Relaxed structures from a DFT study of the gas-phase oxidative addition Ir(hfac)(CO) + SiH4 → IrH(SiH3)(hfac)(CO); hfac: hexafluoroacetylacetonate

They can include metastable forms and fragments. Learned potentials proposed many of the starting structures.

A free molecule (6 C, 6 F, 5 H, 1 Ir, 3 O and 1 Si atoms, singlet), relaxed in ωB97X-D3(BJ):
22
pbc="F F F"
Ir -1.235 1.302 0.254
C -2.107 2.601 -0.708
O -2.657 3.415 -1.291
H -1.741 2.016 1.559
O -0.392 -0.15 1.427
C 0.25 -1.176 1.054
C 0.478 -1.639 -0.241
H 1.053 -2.551 -0.379
C -0.043 -0.985 -1.369
O -0.712 0.077 -1.408
C 0.195 -1.6 -2.768
F -0.981 -1.867 -3.354
F 0.901 -2.74 -2.714
F 0.865 -0.733 -3.539
C 0.807 -1.98 2.249
F -0.201 -2.398 3.027
F 1.507 -3.057 1.86
F 1.615 -1.204 2.985
Si 0.322 2.915 0.763
H 1.314 2.961 -0.348
H 1.017 2.52 2.014
H -0.255 4.273 0.924
